Relaxed structures: Fm-3m KCl(100) on Pm-3m TlCl(100)

8 cells of KCl(100) on 10 of TlCl(100), with [010] along [01-3]; the film is strained by −3.8% and −3.8% in the plane and +0.8% along its normal. The learned potential PET-MAD placed the film on the substrate, for up to three pairs of terminations. DFT then relaxed up to 6 Å on each side of the interface, with the rest of the substrate held and the rest of the film rigid, and the same atoms of each slab alone.

The interface (98 Cl, 48 K and 50 Tl atoms), relaxed in r2SCAN+rVV10:
196
Lattice="-3.7962 11.3886 0 -11.3886 -3.7962 0 0 0 50.4" pbc="T T F"
Tl -7.589 -0.002 6.635
Tl -11.385 3.794 6.635
Tl -3.793 3.795 6.635
Tl -15.181 7.591 6.635
Tl -7.589 7.591 6.635
Cl -9.493 -1.902 8.128
Cl -5.687 -1.891 8.129
Cl -9.483 1.905 8.129
Cl -5.696 1.894 8.128
Cl -1.891 1.905 8.129
Cl -13.279 5.702 8.129
Cl -9.493 5.69 8.128
Cl -5.687 5.702 8.129
Cl -1.9 5.69 8.128
Cl -5.696 9.487 8.128
Tl -11.389 0.003 9.816
Tl -3.796 0.003 9.816
Tl -7.592 3.799 9.816
Tl -11.389 7.595 9.816
Tl -3.796 7.595 9.816
Tl -7.594 0 10.351
Tl -0.002 0 10.351
Tl -11.391 3.797 10.351
Tl -3.798 3.797 10.351
Tl -7.594 7.593 10.351
Cl -9.491 -1.898 12.026
Cl -5.694 -1.898 12.026
Cl -9.491 1.898 12.026
Cl -5.694 1.898 12.026
Cl -1.898 1.898 12.026
Cl -13.287 5.694 12.026
Cl -9.491 5.694 12.026
Cl -5.694 5.694 12.026
Cl -1.898 5.694 12.026
Cl -5.694 9.491 12.026
Tl -11.389 0 13.924
Tl -7.592 0 13.924
Tl -3.796 0 13.924
Tl 0 0 13.924
Tl -11.389 3.796 13.924
Tl -7.592 3.796 13.924
Tl -3.796 3.796 13.924
Tl -11.389 7.592 13.924
Tl -7.592 7.592 13.924
Tl -3.796 7.592 13.924
Cl -9.491 -1.898 15.822
Cl -5.694 -1.898 15.822
Cl -9.491 1.898 15.822
Cl -5.694 1.898 15.822
Cl -1.898 1.898 15.822
Cl -13.287 5.694 15.822
Cl -9.491 5.694 15.822
Cl -5.694 5.694 15.822
Cl -1.898 5.694 15.822
Cl -5.694 9.491 15.822
Tl -11.389 0 17.72
Tl -7.592 0 17.72
Tl -3.796 0 17.72
Tl 0 0 17.72
Tl -11.389 3.796 17.72
Tl -7.592 3.796 17.72
Tl -3.796 3.796 17.72
Tl -11.389 7.592 17.72
Tl -7.592 7.592 17.72
Tl -3.796 7.592 17.72
Cl -9.51 -1.899 19.62
Cl -5.696 1.914 19.624
Cl -1.896 1.918 19.637
Cl -13.294 5.665 19.633
Cl -9.486 5.666 19.624
Cl -9.491 9.483 19.597
Cl -5.682 9.476 19.63
Cl -9.497 1.889 19.668
Cl -5.691 5.695 19.667
Cl -1.897 5.689 19.677
Tl -11.382 -0.048 21.32
Tl -3.823 -0.002 21.311
Tl -7.588 3.787 21.331
Tl -11.371 7.57 21.307
Tl -3.804 7.617 21.325
Tl -3.803 11.367 21.805
Tl -7.595 -0.008 21.865
Tl -11.375 3.727 21.918
Tl -3.804 3.842 21.909
Tl -7.587 7.576 21.882
Cl -9.467 -1.989 23.483
Cl -1.963 1.847 23.479
Cl -5.7 1.908 23.478
Cl -13.23 5.713 23.47
Cl -9.473 5.664 23.497
Cl -9.504 9.473 23.466
Cl -5.72 9.546 23.509
Cl -9.482 1.829 23.7
Cl -5.685 5.737 23.691
Cl -1.895 5.681 23.773
Tl -3.767 -0.023 24.938
Tl -11.431 7.598 24.942
Tl -11.387 -0.109 24.966
Tl -7.586 3.77 24.993
Tl -3.79 7.648 24.975
K -12.333 3.685 27.881
Cl -7.658 -1.122 28.017
Cl -1.982 0.855 27.997
K -8.586 1.731 27.972
Cl -5.76 2.749 28.025
K -2.925 3.696 27.952
Cl -9.489 4.61 28.025
K -6.659 5.635 28.01
Cl -13.284 6.526 27.98
Cl -7.604 8.479 28.031
K -10.496 -2.049 28.052
Cl -11.449 0.833 28.124
Cl -3.808 6.552 28.112
K -4.77 9.428 28.056
K -4.855 -0.108 28.225
K -10.404 7.458 28.235
Cl -8.581 1.754 31.144
Cl -12.368 3.679 31.12
Cl -2.9 3.672 31.139
Cl -10.496 -2.037 31.166
K -7.658 -1.087 31.194
Cl -4.806 -0.13 31.246
K -11.439 0.827 31.211
K -1.957 0.834 31.179
K -5.744 2.733 31.188
K -9.518 4.597 31.183
Cl -6.679 5.579 31.155
K -13.323 6.507 31.164
K -3.821 6.527 31.21
K -7.618 8.415 31.194
Cl -4.785 9.382 31.169
Cl -10.47 7.46 31.251
K -10.483 -2.031 34.328
Cl -7.636 -1.082 34.328
K -4.789 -0.133 34.328
Cl -11.432 0.816 34.328
Cl -1.942 0.816 34.328
K -8.585 1.765 34.328
Cl -5.738 2.714 34.328
K -12.381 3.663 34.328
K -2.891 3.663 34.328
Cl -9.534 4.612 34.328
K -6.687 5.562 34.328
Cl -13.33 6.511 34.328
Cl -3.84 6.511 34.328
K -10.483 7.46 34.328
Cl -7.636 8.409 34.328
K -4.789 9.358 34.328
Cl -10.483 -2.031 37.473
K -7.636 -1.082 37.473
Cl -4.789 -0.133 37.473
K -11.432 0.816 37.473
K -1.942 0.816 37.473
Cl -8.585 1.765 37.473
K -5.738 2.714 37.473
Cl -12.381 3.663 37.473
Cl -2.891 3.663 37.473
K -9.534 4.612 37.473
Cl -6.687 5.562 37.473
K -13.33 6.511 37.473
K -3.84 6.511 37.473
Cl -10.483 7.46 37.473
K -7.636 8.409 37.473
Cl -4.789 9.358 37.473
K -10.476 -2.024 40.619
Cl -7.631 -1.075 40.619
K -4.782 -0.126 40.619
Cl -11.427 0.823 40.619
Cl -1.936 0.823 40.619
K -8.578 1.772 40.619
Cl -5.733 2.721 40.619
K -12.374 3.67 40.619
K -2.884 3.67 40.619
Cl -9.529 4.619 40.619
K -6.68 5.569 40.619
Cl -13.325 6.517 40.619
Cl -3.834 6.518 40.619
K -10.476 7.467 40.619
Cl -7.631 8.416 40.619
K -4.782 9.365 40.619
K -7.636 -1.076 43.741
K -11.432 0.822 43.741
K -1.942 0.822 43.741
K -5.738 2.72 43.741
K -9.534 4.618 43.741
K -13.33 6.516 43.741
K -3.84 6.516 43.741
K -7.636 8.414 43.741
Cl -10.483 -2.025 43.765
Cl -4.789 -0.126 43.765
Cl -8.585 1.772 43.765
Cl -12.382 3.67 43.765
Cl -2.891 3.67 43.765
Cl -6.687 5.568 43.765
Cl -10.483 7.466 43.765
Cl -4.789 9.364 43.765

The strained slab of Fm-3m KCl(100) alone (48 Cl and 48 K atoms), relaxed in r2SCAN+rVV10:
96
Lattice="-3.7962 11.3886 0 -11.3886 -3.7962 0 0 0 28.8" pbc="T T F"
Cl -11.432 0.829 6.529
Cl -5.736 2.727 6.543
Cl -9.536 4.625 6.546
Cl -13.332 6.523 6.549
Cl -3.842 6.521 6.536
K -10.482 -2.017 6.573
Cl -7.635 -1.068 6.551
K -4.786 -0.122 6.58
Cl -1.941 0.827 6.553
K -8.583 1.779 6.567
K -12.383 3.673 6.567
K -2.888 3.676 6.568
K -6.689 5.572 6.57
K -10.485 7.472 6.582
Cl -7.638 8.42 6.553
K -4.79 9.367 6.573
Cl -10.485 -2.023 9.692
K -7.636 -1.077 9.689
Cl -4.791 -0.126 9.695
K -11.432 0.822 9.685
K -1.941 0.821 9.689
Cl -8.587 1.771 9.687
K -5.737 2.721 9.687
Cl -12.382 3.668 9.687
Cl -2.892 3.671 9.687
K -9.531 4.616 9.687
Cl -6.686 5.567 9.692
K -13.329 6.515 9.687
K -3.839 6.517 9.687
Cl -10.483 7.464 9.694
K -7.633 8.414 9.689
Cl -4.788 9.363 9.693
K -10.483 -2.031 12.834
Cl -7.636 -1.082 12.834
K -4.789 -0.133 12.834
Cl -11.432 0.816 12.834
Cl -1.942 0.816 12.834
K -8.585 1.765 12.834
Cl -5.738 2.714 12.834
K -12.381 3.663 12.834
K -2.891 3.663 12.834
Cl -9.534 4.612 12.834
K -6.687 5.562 12.834
Cl -13.33 6.511 12.834
Cl -3.84 6.511 12.834
K -10.483 7.46 12.834
Cl -7.636 8.409 12.834
K -4.789 9.358 12.834
Cl -10.483 -2.031 15.979
K -7.636 -1.082 15.979
Cl -4.789 -0.133 15.979
K -11.432 0.816 15.979
K -1.942 0.816 15.979
Cl -8.585 1.765 15.979
K -5.738 2.714 15.979
Cl -12.381 3.663 15.979
Cl -2.891 3.663 15.979
K -9.534 4.612 15.979
Cl -6.687 5.562 15.979
K -13.33 6.511 15.979
K -3.84 6.511 15.979
Cl -10.483 7.46 15.979
K -7.636 8.409 15.979
Cl -4.789 9.358 15.979
K -10.476 -2.024 19.125
Cl -7.631 -1.075 19.125
K -4.782 -0.126 19.125
Cl -11.427 0.823 19.125
Cl -1.936 0.823 19.125
K -8.578 1.772 19.125
Cl -5.733 2.721 19.125
K -12.374 3.67 19.125
K -2.884 3.67 19.125
Cl -9.529 4.619 19.125
K -6.68 5.569 19.125
Cl -13.325 6.517 19.125
Cl -3.834 6.518 19.125
K -10.476 7.467 19.125
Cl -7.631 8.416 19.125
K -4.782 9.365 19.125
K -7.636 -1.076 22.247
K -11.432 0.822 22.247
K -1.942 0.822 22.247
K -5.738 2.72 22.247
K -9.534 4.618 22.247
K -13.33 6.516 22.247
K -3.84 6.516 22.247
K -7.636 8.414 22.247
Cl -10.483 -2.025 22.271
Cl -4.789 -0.126 22.271
Cl -8.585 1.772 22.271
Cl -12.382 3.67 22.271
Cl -2.891 3.67 22.271
Cl -6.687 5.568 22.271
Cl -10.483 7.466 22.271
Cl -4.789 9.364 22.271
